Relaxed structures from a DFT study of Mo(PF3)6 adsorbed on Si-terminated Mo3Si(110) precovered with 8.9 Si per nm²

They can include metastable forms and reference structures, such as a clean host or a free molecule. Learned potentials proposed many of the starting structures, and made any amorphous part.

A slab (Mo72Si54), relaxed in rev-vdW-DF2 with the first 48 atoms held:
126
Lattice="14.6733 0 0 -4.8911 13.8341 0 0 0 22.5" pbc="T T F"
Si 7.337 0 6
Si 3.261 1.153 6
Si -0.815 2.306 6
Si 9.782 3.459 6
Si 5.706 4.611 6
Si 1.63 5.764 6
Si -2.446 6.917 6
Si 8.152 8.07 6
Si 4.076 9.223 6
Si 0 10.376 6
Si -4.076 11.528 6
Si 6.522 12.681 6
Mo 0.815 0.288 6.865
Mo 9.782 0.865 6.865
Mo 7.337 2.594 6.865
Mo 1.63 3.17 6.865
Mo -0.815 4.9 6.865
Mo 8.152 5.476 6.865
Mo 5.706 7.205 6.865
Mo 0 7.782 6.865
Mo -2.446 9.511 6.865
Mo 6.521 10.087 6.865
Mo 4.076 11.817 6.865
Mo -1.63 12.393 6.865
Mo 5.299 0.576 7.729
Mo 12.635 0.576 7.729
Mo 4.484 2.882 7.729
Mo 11.82 2.882 7.729
Mo 3.668 5.188 7.729
Mo 11.005 5.188 7.729
Mo 2.853 7.493 7.729
Mo 10.19 7.493 7.729
Mo 2.038 9.799 7.729
Mo 9.375 9.799 7.729
Mo 1.223 12.105 7.729
Mo 8.559 12.105 7.729
Mo 8.152 0.288 8.594
Mo 2.446 0.865 8.594
Mo 0 2.594 8.594
Mo 8.967 3.17 8.594
Mo 6.522 4.9 8.594
Mo 0.815 5.476 8.594
Mo -1.63 7.205 8.594
Mo 7.337 7.782 8.594
Mo 4.891 9.511 8.594
Mo -0.815 10.087 8.594
Mo -3.261 11.817 8.594
Mo 5.706 12.393 8.594
Si 6.534 2.307 9.444
Si 2.438 3.448 9.437
Si 8.956 5.763 9.438
Si 4.891 6.915 9.428
Si 0.804 8.069 9.437
Si -3.26 9.225 9.438
Si 7.323 10.367 9.438
Si 3.273 11.535 9.443
Si -0.828 12.679 9.422
Si -4.881 13.832 9.448
Si 10.589 1.152 9.454
Si -1.622 4.621 9.451
Mo 4.134 1.449 10.307
Mo 12.986 2.004 10.3
Mo 10.659 3.778 10.321
Mo 4.836 4.293 10.292
Mo 2.489 6.067 10.286
Mo 11.354 6.61 10.33
Mo 9.007 8.37 10.333
Mo 3.203 8.926 10.289
Mo 0.871 10.691 10.306
Mo 9.717 11.213 10.319
Mo 7.401 12.988 10.318
Mo 1.588 13.528 10.308
Mo 1.216 1.732 11.134
Mo 0.417 4.039 11.135
Mo 7.745 4.034 11.146
Mo -0.392 6.342 11.149
Mo 6.881 6.323 11.134
Mo -1.211 8.646 11.133
Mo 6.065 8.627 11.134
Mo -2.027 10.954 11.149
Mo 5.299 10.953 11.147
Mo 8.572 1.735 11.158
Mo -2.861 13.267 11.161
Mo 4.496 13.263 11.157
Mo 11.357 1.431 12.103
Mo 5.837 2.007 12.109
Mo 3.183 3.686 12.063
Mo 12.322 4.453 12.149
Mo 9.588 6.057 12.125
Mo 4.11 6.64 12.054
Mo 1.561 8.333 12.063
Mo 10.749 8.972 12.116
Mo 8.008 10.531 12.127
Mo 2.542 11.332 12.115
Mo -0.138 12.931 12.065
Mo 9.083 13.53 12.143
Si 13.738 2.283 12.744
Si 10.514 11.467 12.748
Si 3.39 1.223 12.77
Si 9.924 3.517 12.77
Si 5.532 4.551 12.754
Si 1.768 5.792 12.764
Si 12.181 6.936 12.784
Si 8.125 8.058 12.78
Si 3.913 9.159 12.759
Si 0.162 10.405 12.757
Si 6.658 12.732 12.766
Si 2.381 13.813 12.763
Si 7.731 2.747 13.642
Si 1.314 3.024 13.633
Si 7.7 5.243 13.63
Si 5.951 7.276 13.641
Si -0.296 7.739 13.647
Si -2 9.715 13.628
Si 6.022 9.992 13.635
Si 4.483 11.959 13.645
Si -2.001 12.28 13.638
Si 1.213 0.475 13.655
Si 9.482 0.762 13.669
Si -0.347 4.952 13.653
Si 10.179 7.474 14.239
Si 5.347 0.61 14.281
Si 11.063 5.172 14.342
Si 9.361 9.785 14.259
Si 1.275 12.129 14.28
Si 8.599 12.149 14.346

A slab (Mo72Si54), relaxed in rev-vdW-DF2 with the first 48 atoms held:
126
Lattice="14.6733 0 0 -4.8911 13.8341 0 0 0 22.5" pbc="T T F"
Si 7.337 0 6
Si 3.261 1.153 6
Si -0.815 2.306 6
Si 9.782 3.459 6
Si 5.706 4.611 6
Si 1.63 5.764 6
Si -2.446 6.917 6
Si 8.152 8.07 6
Si 4.076 9.223 6
Si 0 10.376 6
Si -4.076 11.528 6
Si 6.522 12.681 6
Mo 0.815 0.288 6.865
Mo 9.782 0.865 6.865
Mo 7.337 2.594 6.865
Mo 1.63 3.17 6.865
Mo -0.815 4.9 6.865
Mo 8.152 5.476 6.865
Mo 5.706 7.205 6.865
Mo 0 7.782 6.865
Mo -2.446 9.511 6.865
Mo 6.521 10.087 6.865
Mo 4.076 11.817 6.865
Mo -1.63 12.393 6.865
Mo 5.299 0.576 7.729
Mo 12.635 0.576 7.729
Mo 4.484 2.882 7.729
Mo 11.82 2.882 7.729
Mo 3.668 5.188 7.729
Mo 11.005 5.188 7.729
Mo 2.853 7.493 7.729
Mo 10.19 7.493 7.729
Mo 2.038 9.799 7.729
Mo 9.375 9.799 7.729
Mo 1.223 12.105 7.729
Mo 8.559 12.105 7.729
Mo 8.152 0.288 8.594
Mo 2.446 0.865 8.594
Mo 0 2.594 8.594
Mo 8.967 3.17 8.594
Mo 6.522 4.9 8.594
Mo 0.815 5.476 8.594
Mo -1.63 7.205 8.594
Mo 7.337 7.782 8.594
Mo 4.891 9.511 8.594
Mo -0.815 10.087 8.594
Mo -3.261 11.817 8.594
Mo 5.706 12.393 8.594
Si 0.012 0 9.444
Si 10.596 1.157 9.44
Si 2.437 3.448 9.444
Si -1.624 4.621 9.445
Si 8.956 5.76 9.428
Si 4.896 6.921 9.44
Si 0.809 8.075 9.448
Si -3.256 9.22 9.43
Si 3.272 11.537 9.428
Si -0.821 12.677 9.426
Si 6.531 2.305 9.452
Si 7.323 10.368 9.452
Mo 4.138 1.452 10.319
Mo 12.992 2.015 10.299
Mo 10.655 3.777 10.314
Mo 4.831 4.291 10.298
Mo 2.491 6.082 10.289
Mo 11.359 6.613 10.316
Mo 9.003 8.367 10.325
Mo 3.204 8.925 10.313
Mo 0.871 10.688 10.314
Mo 9.718 11.207 10.312
Mo 7.406 12.977 10.297
Mo 1.587 13.53 10.321
Mo 1.212 1.731 11.138
Mo 0.416 4.04 11.132
Mo 7.732 4.023 11.144
Mo -0.389 6.343 11.143
Mo 6.893 6.322 11.138
Mo -2.056 10.948 11.143
Mo 5.306 10.953 11.147
Mo -2.859 13.264 11.137
Mo 4.533 13.277 11.139
Mo 8.585 1.737 11.151
Mo -1.21 8.644 11.152
Mo 6.093 8.637 11.151
Mo 11.369 1.461 12.085
Mo 5.839 1.97 12.145
Mo 3.184 3.67 12.075
Mo 12.324 4.44 12.134
Mo 9.592 6.024 12.089
Mo 4.115 6.69 12.071
Mo 1.518 8.399 12.146
Mo 10.747 8.923 12.088
Mo 2.604 11.352 12.093
Mo -0.146 12.891 12.085
Mo 9.041 13.578 12.081
Mo 8.073 10.519 12.152
Si 1.783 5.804 12.746
Si 0.08 10.419 12.748
Si 10.447 11.48 12.749
Si 3.351 1.186 12.779
Si 13.753 2.288 12.767
Si 9.923 3.507 12.771
Si 5.52 4.549 12.753
Si 12.154 6.903 12.758
Si 8.155 8.048 12.792
Si 3.96 9.19 12.778
Si 6.703 12.738 12.754
Si 2.421 13.822 12.77
Si 1.173 0.294 13.641
Si 1.261 3.131 13.642
Si -0.387 5.023 13.63
Si 7.709 5.258 13.615
Si -2.098 9.719 13.639
Si 4.526 12.019 13.616
Si -2.064 12.242 13.62
Si 9.526 0.756 13.657
Si 7.721 2.787 13.651
Si 6.003 7.154 13.662
Si -0.323 7.555 13.656
Si 6.069 10.092 13.659
Si 10.154 7.458 14.188
Si 1.223 12.126 14.188
Si 5.298 0.599 14.33
Si 11.044 5.172 14.334
Si 2.032 9.811 14.344
Si 9.338 9.758 14.352

A slab (F18Mo73P6Si54), relaxed in rev-vdW-DF2 with the first 48 atoms held:
151
Lattice="14.6733 0 0 -4.8911 13.8341 0 0 0 30" pbc="T T F"
Si 7.337 0 6
Si 3.261 1.153 6
Si -0.815 2.306 6
Si 9.782 3.459 6
Si 5.706 4.611 6
Si 1.63 5.764 6
Si -2.446 6.917 6
Si 8.152 8.07 6
Si 4.076 9.223 6
Si 0 10.376 6
Si -4.076 11.528 6
Si 6.522 12.681 6
Mo 0.815 0.288 6.865
Mo 9.782 0.865 6.865
Mo 7.337 2.594 6.865
Mo 1.63 3.17 6.865
Mo -0.815 4.9 6.865
Mo 8.152 5.476 6.865
Mo 5.706 7.205 6.865
Mo 0 7.782 6.865
Mo -2.446 9.511 6.865
Mo 6.521 10.087 6.865
Mo 4.076 11.817 6.865
Mo -1.63 12.393 6.865
Mo 5.299 0.576 7.729
Mo 12.635 0.576 7.729
Mo 4.484 2.882 7.729
Mo 11.82 2.882 7.729
Mo 3.668 5.188 7.729
Mo 11.005 5.188 7.729
Mo 2.853 7.493 7.729
Mo 10.19 7.493 7.729
Mo 2.038 9.799 7.729
Mo 9.375 9.799 7.729
Mo 1.223 12.105 7.729
Mo 8.559 12.105 7.729
Mo 8.152 0.288 8.594
Mo 2.446 0.865 8.594
Mo 0 2.594 8.594
Mo 8.967 3.17 8.594
Mo 6.522 4.9 8.594
Mo 0.815 5.476 8.594
Mo -1.63 7.205 8.594
Mo 7.337 7.782 8.594
Mo 4.891 9.511 8.594
Mo -0.815 10.087 8.594
Mo -3.261 11.817 8.594
Mo 5.706 12.393 8.594
Si 0.013 0 9.443
Si 10.596 1.157 9.439
Si 2.437 3.449 9.444
Si -1.624 4.621 9.445
Si 8.956 5.759 9.429
Si 4.895 6.921 9.441
Si 0.808 8.074 9.449
Si -3.256 9.22 9.43
Si 3.272 11.537 9.428
Si -0.82 12.677 9.427
Si 6.531 2.305 9.453
Si 7.324 10.367 9.451
Mo 4.139 1.452 10.32
Mo 12.992 2.015 10.297
Mo 10.655 3.777 10.315
Mo 4.831 4.291 10.298
Mo 2.491 6.082 10.29
Mo 11.359 6.613 10.316
Mo 9.003 8.367 10.324
Mo 3.204 8.925 10.313
Mo 0.871 10.688 10.314
Mo 9.719 11.206 10.312
Mo 7.407 12.977 10.293
Mo 1.588 13.53 10.322
Mo 1.213 1.731 11.138
Mo 8.585 1.736 11.149
Mo 0.416 4.039 11.133
Mo 7.733 4.023 11.145
Mo -0.39 6.342 11.144
Mo 6.893 6.322 11.14
Mo 6.093 8.636 11.15
Mo -2.056 10.948 11.145
Mo 5.305 10.951 11.143
Mo -2.858 13.265 11.138
Mo 4.532 13.275 11.137
Mo -1.209 8.644 11.153
Mo 11.37 1.462 12.082
Mo 5.84 1.97 12.147
Mo 3.184 3.671 12.077
Mo 12.324 4.439 12.136
Mo 9.592 6.026 12.092
Mo 4.115 6.689 12.072
Mo 1.519 8.399 12.148
Mo 10.747 8.926 12.086
Mo 2.603 11.352 12.093
Mo -0.146 12.891 12.087
Mo 9.041 13.578 12.077
Mo 8.073 10.522 12.151
Si 1.782 5.804 12.747
Si 0.081 10.419 12.75
Si 6.7 12.739 12.743
Si 3.352 1.187 12.78
Si 13.752 2.286 12.768
Si 9.923 3.508 12.774
Si 5.521 4.548 12.754
Si 12.153 6.905 12.757
Si 8.156 8.051 12.79
Si 3.959 9.19 12.778
Si 10.446 11.483 12.75
Si 2.423 13.821 12.773
Si 1.168 0.302 13.643
Si 9.531 0.743 13.645
Si 1.263 3.121 13.645
Si -0.384 5.018 13.634
Si 7.706 5.261 13.618
Si -2.094 9.714 13.639
Si 4.531 12.005 13.611
Si -2.066 12.243 13.623
Si 7.725 2.787 13.653
Si 6.001 7.167 13.663
Si -0.325 7.556 13.656
Si 6.074 10.077 13.658
Si 10.153 7.466 14.189
Si 1.223 12.129 14.191
Si 5.299 0.601 14.335
Si 11.049 5.186 14.333
Si 2.034 9.814 14.349
Si 9.341 9.767 14.35
F 7.843 13.068 15.797
F 12.254 2.053 16.084
F 10.018 2.61 16.703
F 8.342 0.282 16.894
F 6.971 11.153 16.915
F 4.165 11.858 17.123
P 7.541 12.582 17.267
P 11.328 2.032 17.362
F 9.009 12.134 17.643
P 4.263 13.224 17.91
F 11.845 3.379 18.011
F -0.247 1.324 18.611
Mo 11.237 0.131 18.777
F 3.089 12.958 18.932
P 13.332 0.822 19.636
F 8.776 2.287 19.729
F 7.345 10.979 20.136
P 9.989 1.445 20.295
P 6.345 12.186 20.331
F 9.339 13.616 20.411
F 5.038 11.341 20.588
F 13.442 2.009 20.664
F 10.668 2.591 21.136
F 9.219 0.737 21.478
F 6.691 12.506 21.838

A slab (F18Mo73P6Si54), relaxed in rev-vdW-DF2 with the first 48 atoms held:
151
Lattice="14.6733 0 0 -4.8911 13.8341 0 0 0 30" pbc="T T F"
Si 7.337 0 6
Si 3.261 1.153 6
Si -0.815 2.306 6
Si 9.782 3.459 6
Si 5.706 4.611 6
Si 1.63 5.764 6
Si -2.446 6.917 6
Si 8.152 8.07 6
Si 4.076 9.223 6
Si 0 10.376 6
Si -4.076 11.528 6
Si 6.522 12.681 6
Mo 0.815 0.288 6.865
Mo 9.782 0.865 6.865
Mo 7.337 2.594 6.865
Mo 1.63 3.17 6.865
Mo -0.815 4.9 6.865
Mo 8.152 5.476 6.865
Mo 5.706 7.205 6.865
Mo 0 7.782 6.865
Mo -2.446 9.511 6.865
Mo 6.521 10.087 6.865
Mo 4.076 11.817 6.865
Mo -1.63 12.393 6.865
Mo 5.299 0.576 7.729
Mo 12.635 0.576 7.729
Mo 4.484 2.882 7.729
Mo 11.82 2.882 7.729
Mo 3.668 5.188 7.729
Mo 11.005 5.188 7.729
Mo 2.853 7.493 7.729
Mo 10.19 7.493 7.729
Mo 2.038 9.799 7.729
Mo 9.375 9.799 7.729
Mo 1.223 12.105 7.729
Mo 8.559 12.105 7.729
Mo 8.152 0.288 8.594
Mo 2.446 0.865 8.594
Mo 0 2.594 8.594
Mo 8.967 3.17 8.594
Mo 6.522 4.9 8.594
Mo 0.815 5.476 8.594
Mo -1.63 7.205 8.594
Mo 7.337 7.782 8.594
Mo 4.891 9.511 8.594
Mo -0.815 10.087 8.594
Mo -3.261 11.817 8.594
Mo 5.706 12.393 8.594
Si 0.013 0 9.443
Si 10.596 1.158 9.438
Si 2.437 3.448 9.444
Si -1.623 4.622 9.446
Si 8.956 5.759 9.428
Si 4.896 6.921 9.441
Si 0.81 8.075 9.449
Si -3.257 9.22 9.431
Si 3.271 11.538 9.427
Si -0.822 12.676 9.428
Si 6.531 2.305 9.452
Si 7.324 10.367 9.452
Mo 4.139 1.451 10.32
Mo 12.992 2.015 10.296
Mo 10.656 3.778 10.314
Mo 4.83 4.291 10.299
Mo 2.492 6.082 10.291
Mo 11.359 6.613 10.316
Mo 9.001 8.367 10.327
Mo 3.206 8.926 10.315
Mo 0.871 10.688 10.314
Mo 9.718 11.207 10.313
Mo 7.407 12.978 10.293
Mo 1.585 13.529 10.32
Mo 1.213 1.732 11.137
Mo 8.584 1.737 11.149
Mo 0.417 4.04 11.134
Mo 7.731 4.023 11.144
Mo -0.388 6.343 11.146
Mo 6.894 6.323 11.138
Mo -2.057 10.947 11.148
Mo 5.304 10.953 11.145
Mo -2.859 13.264 11.14
Mo 4.532 13.277 11.135
Mo -1.208 8.645 11.151
Mo 6.093 8.637 11.15
Mo 11.371 1.459 12.082
Mo 5.838 1.973 12.147
Mo 3.183 3.673 12.076
Mo 12.326 4.441 12.134
Mo 9.592 6.027 12.09
Mo 4.116 6.694 12.073
Mo 1.523 8.4 12.147
Mo 10.746 8.926 12.087
Mo 2.605 11.351 12.092
Mo -0.147 12.891 12.089
Mo 9.042 13.578 12.076
Mo 8.07 10.516 12.152
Si 1.784 5.808 12.75
Si 0.083 10.42 12.75
Si 6.702 12.734 12.742
Si 3.349 1.188 12.78
Si 13.754 2.285 12.763
Si 9.928 3.508 12.771
Si 5.519 4.552 12.753
Si 12.154 6.905 12.756
Si 8.147 8.045 12.798
Si 3.968 9.194 12.784
Si 10.444 11.482 12.753
Si 2.416 13.821 12.766
Si 1.168 0.3 13.645
Si 9.524 0.766 13.648
Si 1.261 3.124 13.645
Si -0.385 5.025 13.637
Si 7.721 5.237 13.615
Si -2.089 9.702 13.639
Si 4.516 12.042 13.613
Si -2.067 12.236 13.626
Si 7.733 2.768 13.656
Si 6.011 7.111 13.668
Si -0.325 7.569 13.657
Si 6.066 10.13 13.666
Si 10.153 7.464 14.187
Si 1.226 12.13 14.193
Si 5.3 0.603 14.333
Si 11.049 5.186 14.33
Si 2.041 9.814 14.346
Si 9.341 9.762 14.349
F 7.657 12.801 15.85
F 12.881 2.066 16.07
F 10.577 2.479 16.536
F 9.027 0.102 17.01
F 9.706 13.027 17.038
P 11.9 2.106 17.309
P 8.172 12.803 17.345
F 5.022 11.784 17.497
F 8.214 11.242 17.558
F 12.266 3.557 17.815
P 4.999 13.233 18.128
F 0.23 2.048 18.724
Mo 11.923 0.348 18.89
F 3.835 12.993 19.168
P 14.004 1.16 19.672
F 9.38 2.458 19.689
F 0.434 0.106 20.08
P 10.649 1.746 20.309
F 8.251 11.413 20.517
P 7.157 12.546 20.594
F 5.918 11.626 20.926
F -0.588 2.063 20.961
F 11.292 3.014 20.986
F 9.946 1.146 21.589
F 7.461 13.033 22.066

A slab (F18Mo73P6Si54), relaxed in rev-vdW-DF2 with the first 48 atoms held:
151
Lattice="14.6733 0 0 -4.8911 13.8341 0 0 0 30" pbc="T T F"
Si 7.337 0 6
Si 3.261 1.153 6
Si -0.815 2.306 6
Si 9.782 3.459 6
Si 5.706 4.611 6
Si 1.63 5.764 6
Si -2.446 6.917 6
Si 8.152 8.07 6
Si 4.076 9.223 6
Si 0 10.376 6
Si -4.076 11.528 6
Si 6.522 12.681 6
Mo 0.815 0.288 6.865
Mo 9.782 0.865 6.865
Mo 7.337 2.594 6.865
Mo 1.63 3.17 6.865
Mo -0.815 4.9 6.865
Mo 8.152 5.476 6.865
Mo 5.706 7.205 6.865
Mo 0 7.782 6.865
Mo -2.446 9.511 6.865
Mo 6.521 10.087 6.865
Mo 4.076 11.817 6.865
Mo -1.63 12.393 6.865
Mo 5.299 0.576 7.729
Mo 12.635 0.576 7.729
Mo 4.484 2.882 7.729
Mo 11.82 2.882 7.729
Mo 3.668 5.188 7.729
Mo 11.005 5.188 7.729
Mo 2.853 7.493 7.729
Mo 10.19 7.493 7.729
Mo 2.038 9.799 7.729
Mo 9.375 9.799 7.729
Mo 1.223 12.105 7.729
Mo 8.559 12.105 7.729
Mo 8.152 0.288 8.594
Mo 2.446 0.865 8.594
Mo 0 2.594 8.594
Mo 8.967 3.17 8.594
Mo 6.522 4.9 8.594
Mo 0.815 5.476 8.594
Mo -1.63 7.205 8.594
Mo 7.337 7.782 8.594
Mo 4.891 9.511 8.594
Mo -0.815 10.087 8.594
Mo -3.261 11.817 8.594
Mo 5.706 12.393 8.594
Si 0.013 0.001 9.443
Si 10.597 1.158 9.439
Si 2.437 3.448 9.444
Si -1.624 4.622 9.445
Si 8.955 5.759 9.429
Si 4.896 6.921 9.441
Si 0.808 8.074 9.448
Si -3.256 9.221 9.431
Si 3.272 11.537 9.428
Si -0.821 12.677 9.427
Si 6.531 2.305 9.453
Si 7.324 10.368 9.451
Mo 4.138 1.451 10.32
Mo 12.992 2.016 10.298
Mo 10.655 3.778 10.315
Mo 4.831 4.291 10.3
Mo 2.491 6.081 10.29
Mo 11.359 6.614 10.315
Mo 9.002 8.367 10.324
Mo 3.204 8.925 10.313
Mo 0.871 10.688 10.314
Mo 9.719 11.208 10.312
Mo 7.407 12.979 10.293
Mo 1.588 13.53 10.322
Mo 1.213 1.731 11.138
Mo 8.586 1.738 11.149
Mo 0.415 4.039 11.133
Mo 7.733 4.024 11.146
Mo -0.389 6.343 11.145
Mo 6.892 6.322 11.142
Mo -2.056 10.947 11.146
Mo 5.305 10.952 11.143
Mo -2.858 13.264 11.14
Mo 4.532 13.276 11.135
Mo -1.209 8.644 11.152
Mo 6.093 8.636 11.15
Mo 11.371 1.465 12.083
Mo 5.839 1.971 12.147
Mo 3.184 3.668 12.077
Mo 12.324 4.439 12.135
Mo 9.592 6.027 12.091
Mo 4.114 6.688 12.072
Mo 1.52 8.398 12.145
Mo 10.745 8.928 12.087
Mo 8.071 10.524 12.149
Mo 2.603 11.353 12.093
Mo -0.147 12.891 12.086
Mo 9.041 13.582 12.078
Si 1.784 5.802 12.748
Si 0.084 10.42 12.748
Si 6.7 12.74 12.741
Si 3.347 1.183 12.783
Si 13.757 2.288 12.769
Si 9.922 3.51 12.775
Si 5.52 4.549 12.757
Si 12.15 6.906 12.754
Si 8.155 8.053 12.791
Si 3.959 9.19 12.778
Si 10.444 11.485 12.752
Si 2.423 13.823 12.773
Si 1.174 0.27 13.649
Si 9.532 0.742 13.644
Si 1.256 3.146 13.646
Si -0.392 5.037 13.635
Si 7.708 5.262 13.619
Si -2.089 9.696 13.64
Si 4.531 12.007 13.608
Si -2.057 12.223 13.625
Si 7.722 2.788 13.652
Si 5.999 7.163 13.664
Si -0.33 7.574 13.657
Si 6.073 10.079 13.658
Si 10.147 7.473 14.189
Si 1.223 12.13 14.191
Si 5.3 0.602 14.334
Si 11.049 5.195 14.331
Si 2.032 9.813 14.347
Si 9.335 9.776 14.352
F 7.686 13.135 15.821
F 12.189 2.142 16.107
F 9.95 2.741 16.676
F 8.225 0.447 16.859
F 6.874 11.236 17.008
F 4.049 12.018 17.04
P 7.413 12.689 17.309
P 11.238 2.145 17.365
F 8.896 12.289 17.681
P 4.131 13.364 17.864
F 11.764 3.487 18.018
F -0.394 1.45 18.731
Mo 11.084 0.254 18.786
F 2.938 13.069 18.857
F 8.6 2.421 19.642
P 13.153 0.934 19.714
F 7.172 11.126 20.205
P 9.795 1.585 20.253
P 6.14 12.313 20.345
F 4.838 11.442 20.537
F 9.136 13.719 20.505
F 13.23 2.108 20.76
F 10.449 2.741 21.1
F 8.989 0.892 21.421
F 6.403 12.643 21.866

A slab (F18Mo73P6Si54), relaxed in rev-vdW-DF2 with the first 48 atoms held:
151
Lattice="14.6733 0 0 -4.8911 13.8341 0 0 0 30" pbc="T T F"
Si 7.337 0 6
Si 3.261 1.153 6
Si -0.815 2.306 6
Si 9.782 3.459 6
Si 5.706 4.611 6
Si 1.63 5.764 6
Si -2.446 6.917 6
Si 8.152 8.07 6
Si 4.076 9.223 6
Si 0 10.376 6
Si -4.076 11.528 6
Si 6.522 12.681 6
Mo 0.815 0.288 6.865
Mo 9.782 0.865 6.865
Mo 7.337 2.594 6.865
Mo 1.63 3.17 6.865
Mo -0.815 4.9 6.865
Mo 8.152 5.476 6.865
Mo 5.706 7.205 6.865
Mo 0 7.782 6.865
Mo -2.446 9.511 6.865
Mo 6.521 10.087 6.865
Mo 4.076 11.817 6.865
Mo -1.63 12.393 6.865
Mo 5.299 0.576 7.729
Mo 12.635 0.576 7.729
Mo 4.484 2.882 7.729
Mo 11.82 2.882 7.729
Mo 3.668 5.188 7.729
Mo 11.005 5.188 7.729
Mo 2.853 7.493 7.729
Mo 10.19 7.493 7.729
Mo 2.038 9.799 7.729
Mo 9.375 9.799 7.729
Mo 1.223 12.105 7.729
Mo 8.559 12.105 7.729
Mo 8.152 0.288 8.594
Mo 2.446 0.865 8.594
Mo 0 2.594 8.594
Mo 8.967 3.17 8.594
Mo 6.522 4.9 8.594
Mo 0.815 5.476 8.594
Mo -1.63 7.205 8.594
Mo 7.337 7.782 8.594
Mo 4.891 9.511 8.594
Mo -0.815 10.087 8.594
Mo -3.261 11.817 8.594
Mo 5.706 12.393 8.594
Si 0.011 0 9.444
Si 10.596 1.157 9.44
Si 2.435 3.448 9.443
Si -1.624 4.621 9.445
Si 8.958 5.76 9.427
Si 4.895 6.922 9.44
Si 0.809 8.075 9.449
Si -3.257 9.22 9.432
Si 3.272 11.538 9.428
Si -0.822 12.677 9.427
Si 6.532 2.304 9.451
Si 7.323 10.368 9.453
Mo 4.138 1.452 10.318
Mo 12.991 2.014 10.299
Mo 10.656 3.777 10.315
Mo 4.83 4.291 10.294
Mo 2.491 6.081 10.288
Mo 11.361 6.613 10.317
Mo 9.002 8.367 10.327
Mo 3.204 8.927 10.314
Mo 0.87 10.689 10.314
Mo 9.718 11.206 10.314
Mo 7.405 12.977 10.298
Mo 1.587 13.53 10.32
Mo 1.212 1.731 11.139
Mo 0.416 4.04 11.133
Mo 7.733 4.023 11.139
Mo -0.39 6.342 11.144
Mo 6.895 6.323 11.132
Mo 6.093 8.637 11.15
Mo -2.057 10.948 11.145
Mo 5.305 10.953 11.148
Mo -2.86 13.265 11.139
Mo 4.533 13.277 11.14
Mo 8.585 1.737 11.152
Mo -1.21 8.644 11.153
Mo 11.369 1.461 12.087
Mo 5.839 1.973 12.144
Mo 3.184 3.674 12.073
Mo 12.325 4.439 12.137
Mo 9.594 6.024 12.088
Mo 4.114 6.692 12.068
Mo 1.518 8.4 12.146
Mo 10.747 8.921 12.09
Mo 2.603 11.353 12.093
Mo -0.148 12.893 12.085
Mo 9.041 13.575 12.082
Mo 8.072 10.516 12.156
Si 5.521 4.552 12.743
Si 1.782 5.807 12.746
Si 0.076 10.421 12.748
Si 3.353 1.191 12.78
Si 13.752 2.284 12.766
Si 9.924 3.506 12.772
Si 12.156 6.902 12.762
Si 8.154 8.045 12.795
Si 3.96 9.192 12.781
Si 10.447 11.477 12.751
Si 6.702 12.736 12.754
Si 2.419 13.824 12.769
Si 1.169 0.309 13.643
Si 1.268 3.119 13.644
Si -0.381 5.013 13.635
Si 7.715 5.251 13.605
Si -2.099 9.72 13.641
Si 4.522 12.025 13.617
Si -2.068 12.249 13.621
Si 9.526 0.756 13.659
Si 7.719 2.787 13.654
Si 6.011 7.13 13.651
Si -0.319 7.549 13.659
Si 6.064 10.101 13.663
Si 10.152 7.456 14.191
Si 1.219 12.135 14.188
Si 5.295 0.607 14.332
Si 11.042 5.169 14.338
Si 2.019 9.823 14.34
Si 9.335 9.756 14.358
F 3.155 6.605 15.917
F 5.206 3.959 15.999
F 4.342 8.496 16.758
F 3.008 3.682 16.864
F 7.093 7.626 17.014
F 7.65 5.311 17.058
P 3.622 7.203 17.305
P 4.466 3.988 17.393
F 2.256 7.876 17.711
F 4.83 2.526 17.863
P 6.883 6.37 17.944
Mo 4.763 5.825 18.858
F 8.052 6.672 18.964
F 1.354 5.72 19.424
F 7.061 3.479 19.784
P 2.752 5.199 19.932
F 2.386 3.665 20.018
F 5.944 8.85 19.975
P 4.897 7.707 20.279
P 5.954 4.444 20.367
F 3.619 8.626 20.419
F 5.191 3.381 21.249
F 6.82 5.093 21.512
F 2.568 5.546 21.462
F 5.201 7.537 21.816
